Relaxed structures: P4/nmm HfSiS(001) on P4/mmm FePt(001)

5 cells of HfSiS(001) on 8 of FePt(001), with [2-10] along [110]; the film is strained by −1.8% and −1.8% in the plane and +1.9% along its normal. The learned potential PET-MAD placed the film on the substrate, for up to three pairs of terminations. DFT then relaxed up to 6 Å on each side of the interface, with the rest of the substrate held and the rest of the film rigid, and the same atoms of each slab alone.

The interface (32 Fe, 20 Hf, 32 Pt, 20 S and 20 Si atoms), relaxed in r2SCAN+rVV10:
124
Lattice="5.4544 5.4544 0 -5.4544 5.4544 0 0 0 43.2" pbc="T T F"
Pt -1.364 1.364 7.011
Pt 1.364 1.364 7.011
Pt -4.091 4.091 7.011
Pt -1.364 4.091 7.011
Pt 1.364 4.091 7.011
Pt 4.091 4.091 7.011
Pt -1.364 6.818 7.011
Pt 1.364 6.818 7.011
Fe 0 0 8.866
Fe -2.727 2.727 8.866
Fe 0 2.727 8.866
Fe 2.727 2.727 8.866
Fe -2.727 5.454 8.866
Fe 0 5.454 8.866
Fe 2.727 5.454 8.866
Fe 0 8.182 8.866
Pt -1.364 1.364 10.72
Pt 1.364 1.364 10.72
Pt -4.091 4.091 10.72
Pt -1.364 4.091 10.72
Pt 1.364 4.091 10.72
Pt 4.091 4.091 10.72
Pt -1.364 6.818 10.72
Pt 1.364 6.818 10.72
Fe 0 0 12.575
Fe -2.727 2.727 12.575
Fe 0 2.727 12.575
Fe 2.727 2.727 12.575
Fe -2.727 5.454 12.575
Fe 0 5.454 12.575
Fe 2.727 5.454 12.575
Fe 0 8.182 12.575
Pt -1.364 1.364 14.43
Pt 1.364 1.364 14.43
Pt -4.091 4.091 14.43
Pt -1.364 4.091 14.43
Pt 1.364 4.091 14.43
Pt 4.091 4.091 14.43
Pt -1.364 6.818 14.43
Pt 1.364 6.818 14.43
Fe -2.699 2.742 16.279
Fe -0.008 2.743 16.283
Fe -2.719 5.439 16.283
Fe -0.028 5.44 16.279
Fe 2.735 5.43 16.277
Fe 5.443 5.445 16.282
Fe -2.716 8.191 16.282
Fe -0.008 8.206 16.277
Pt -1.353 1.361 18.14
Pt 1.364 1.364 18.099
Pt -4.087 4.101 18.147
Pt 1.36 4.08 18.147
Pt -1.374 6.821 18.14
Pt 1.364 6.818 18.059
Pt -1.364 4.091 18.229
Pt 4.091 4.091 18.215
Fe 0.143 5.475 19.924
Fe 2.729 5.587 19.924
Fe -0.002 8.049 19.925
Fe 2.585 8.162 19.924
Fe -0.002 2.623 19.992
Fe 2.626 2.723 19.993
Fe -5.353 5.458 19.993
Fe -2.726 5.558 19.991
S -4.088 6.819 21.784
S -1.865 2.481 21.931
S 2.481 4.597 21.933
S -0.858 5.702 21.932
S 0.251 9.041 21.932
Hf 0.275 3.555 22.915
Hf -2.997 4.628 22.915
Hf 4.628 5.728 22.915
Hf 1.366 6.819 22.892
Hf -1.896 7.91 22.915
Si -0.269 1.91 25.044
Si 1.911 2.999 25.044
Si -4.634 5.184 25.044
Si 0.822 5.188 25.046
Si -2.454 6.274 25.044
Si 2.997 6.275 25.047
Si -0.265 7.363 25.047
Si 1.91 8.45 25.046
Si -1.361 4.092 25.053
Si -1.361 9.546 25.053
Hf -1.907 2.456 27.206
Hf 2.457 4.637 27.206
Hf -0.816 5.728 27.206
Hf -4.088 6.819 27.206
Hf 0.275 9.001 27.206
S 0.275 3.547 28.133
S -2.998 4.637 28.133
S 4.638 5.728 28.133
S 1.366 6.819 28.133
S -1.907 7.91 28.133
S -1.906 2.456 30.117
S 2.458 4.637 30.117
S -0.815 5.728 30.117
S -4.087 6.819 30.117
S 0.276 9.001 30.117
Hf 0.276 3.546 31.044
Hf -2.996 4.637 31.044
Hf 4.64 5.728 31.044
Hf 1.367 6.819 31.044
Hf -1.905 7.91 31.044
Si -0.271 1.912 33.183
Si 1.911 3.003 33.183
Si -1.362 4.093 33.183
Si 4.093 4.093 33.183
Si -4.634 5.184 33.183
Si 0.82 5.184 33.183
Si -2.453 6.275 33.183
Si 3.002 6.275 33.183
Si -0.271 7.366 33.183
Si 1.911 8.457 33.183
Hf 1.366 1.367 35.311
Hf -1.906 2.457 35.311
Hf 2.457 4.639 35.311
Hf -0.815 5.73 35.311
Hf 0.276 9.003 35.311
S 0.275 3.548 36.319
S -2.998 4.639 36.319
S 4.638 5.73 36.319
S 1.366 6.821 36.319
S -1.907 7.912 36.319

The strained slab of P4/nmm HfSiS(001) alone (20 Hf, 20 S and 20 Si atoms), relaxed in r2SCAN+rVV10:
60
Lattice="5.4544 5.4544 0 -5.4544 5.4544 0 0 0 28" pbc="T T F"
S -1.904 2.456 6.754
S 2.46 4.638 6.754
S -0.813 5.729 6.754
S -4.085 6.82 6.754
S 0.278 9.001 6.754
Hf 0.278 3.547 7.781
Hf -2.994 4.638 7.781
Hf 4.642 5.729 7.781
Hf 1.369 6.82 7.781
Hf -1.903 7.911 7.781
Si -0.267 1.911 9.922
Si 1.914 3.002 9.922
Si -1.358 4.092 9.922
Si -4.631 5.183 9.922
Si 0.824 5.183 9.922
Si -2.449 6.274 9.922
Si 3.005 6.274 9.922
Si -0.267 7.365 9.922
Si 1.915 8.456 9.922
Si -1.358 9.547 9.922
Hf -1.903 2.456 12.079
Hf 2.46 4.638 12.079
Hf -0.812 5.729 12.079
Hf -4.085 6.819 12.079
Hf 0.279 9.001 12.079
S 0.278 3.547 13.006
S -2.995 4.638 13.006
S 4.641 5.729 13.006
S 1.369 6.82 13.006
S -1.904 7.911 13.006
S -1.903 2.456 14.991
S 2.461 4.638 14.991
S -0.812 5.729 14.991
S -4.084 6.82 14.991
S 0.279 9.001 14.991
Hf 0.279 3.547 15.918
Hf -2.993 4.638 15.918
Hf 4.643 5.729 15.918
Hf 1.37 6.819 15.918
Hf -1.902 7.91 15.918
Si -0.268 1.912 18.056
Si 1.914 3.003 18.057
Si -1.358 4.094 18.057
Si -4.631 5.185 18.057
Si 0.823 5.185 18.056
Si -2.449 6.276 18.056
Si 3.005 6.276 18.057
Si -0.268 7.367 18.057
Si 1.914 8.457 18.056
Si -1.358 9.548 18.056
Hf -1.903 2.458 20.184
Hf 2.46 4.64 20.184
Hf -0.812 5.731 20.184
Hf -4.085 6.821 20.184
Hf 0.279 9.003 20.184
S 0.278 3.549 21.193
S -2.995 4.639 21.193
S 4.641 5.73 21.193
S 1.369 6.821 21.193
S -1.904 7.912 21.193

The interface (32 Fe, 20 Hf, 32 Pt, 20 S and 20 Si atoms), relaxed in r2SCAN+rVV10:
124
Lattice="5.4544 5.4544 0 -5.4544 5.4544 0 0 0 43.2" pbc="T T F"
Fe 0 0 6.857
Fe -2.727 2.727 6.857
Fe 0 2.727 6.857
Fe 2.727 2.727 6.857
Fe -2.727 5.454 6.857
Fe 0 5.454 6.857
Fe 2.727 5.454 6.857
Fe 0 8.182 6.857
Pt -1.364 1.364 8.712
Pt 1.364 1.364 8.712
Pt -4.091 4.091 8.712
Pt -1.364 4.091 8.712
Pt 1.364 4.091 8.712
Pt 4.091 4.091 8.712
Pt -1.364 6.818 8.712
Pt 1.364 6.818 8.712
Fe 0 0 10.566
Fe -2.727 2.727 10.566
Fe 0 2.727 10.566
Fe 2.727 2.727 10.566
Fe -2.727 5.454 10.566
Fe 0 5.454 10.566
Fe 2.727 5.454 10.566
Fe 0 8.182 10.566
Pt -1.364 1.364 12.421
Pt 1.364 1.364 12.421
Pt -4.091 4.091 12.421
Pt -1.364 4.091 12.421
Pt 1.364 4.091 12.421
Pt 4.091 4.091 12.421
Pt -1.364 6.818 12.421
Pt 1.364 6.818 12.421
Fe 0 0 14.275
Fe -2.727 2.727 14.275
Fe 0 2.727 14.275
Fe 2.727 2.727 14.275
Fe -2.727 5.454 14.275
Fe 0 5.454 14.275
Fe 2.727 5.454 14.275
Fe 0 8.182 14.275
Pt -1.363 1.364 16.139
Pt 1.366 1.368 16.121
Pt -4.091 4.091 16.107
Pt -1.369 4.093 16.121
Pt 1.364 4.091 16.107
Pt -1.363 6.818 16.127
Pt 1.362 6.813 16.121
Pt -1.358 9.543 16.121
Fe 2.725 2.749 17.985
Fe 0.006 2.764 17.98
Fe -5.418 5.449 17.979
Fe 0.001 5.43 17.987
Fe 2.723 5.419 17.978
Fe -2.75 5.452 17.986
Fe 0.023 8.182 17.985
Fe 2.692 8.187 17.979
Pt -1.364 6.817 19.701
Pt 4.091 6.815 19.711
Pt -4.09 4.092 19.804
Pt -1.349 4.086 19.796
Pt 1.365 4.091 19.804
Pt 4.075 4.091 19.79
Pt -4.094 6.804 19.792
Pt 1.366 6.835 19.793
S 0.853 2.394 21.905
S -2.42 3.545 21.9
S 1.88 5.721 21.893
S -0.293 10.027 21.898
S -1.359 6.787 21.995
Hf 3.006 3.523 22.843
Hf -0.268 4.595 22.843
Hf -3.55 5.695 22.844
Hf 4.095 6.785 22.805
Hf 0.832 7.876 22.842
Si 0.276 0.785 24.985
Si -0.813 2.966 24.985
Si 1.369 4.058 24.995
Si -1.904 5.147 24.998
Si 3.55 5.151 24.985
Si 0.28 6.24 24.997
Si -2.997 7.331 24.998
Si 2.461 7.331 24.984
Si -0.813 8.424 24.997
Si 1.369 9.512 24.995
Hf 0.823 2.422 27.152
Hf -2.449 3.513 27.152
Hf 1.914 5.694 27.152
Hf -1.359 6.785 27.152
Hf -0.268 10.058 27.152
S 3.005 3.513 28.079
S -0.268 4.604 28.079
S -3.541 5.695 28.079
S 4.095 6.785 28.079
S 0.823 7.876 28.079
S 0.824 2.422 30.064
S -2.449 3.513 30.064
S 1.915 5.694 30.064
S -1.358 6.785 30.064
S -0.267 10.058 30.064
Hf 3.006 3.513 30.991
Hf -0.267 4.604 30.991
Hf -3.539 5.694 30.991
Hf 4.097 6.785 30.991
Hf 0.824 7.876 30.991
Si 0.277 0.787 33.13
Si -0.814 2.969 33.129
Si 1.368 4.06 33.13
Si -1.905 5.151 33.13
Si 3.55 5.151 33.129
Si 0.277 6.241 33.129
Si -2.995 7.332 33.129
Si 2.459 7.332 33.13
Si -0.814 8.423 33.13
Si 1.368 9.514 33.129
Hf 0.824 2.424 35.257
Hf -2.449 3.515 35.257
Hf 1.914 5.696 35.257
Hf -1.358 6.787 35.257
Hf -0.267 10.06 35.257
S 3.005 3.514 36.266
S -0.268 4.605 36.266
S -3.541 5.696 36.266
S 4.095 6.787 36.266
S 0.823 7.878 36.266
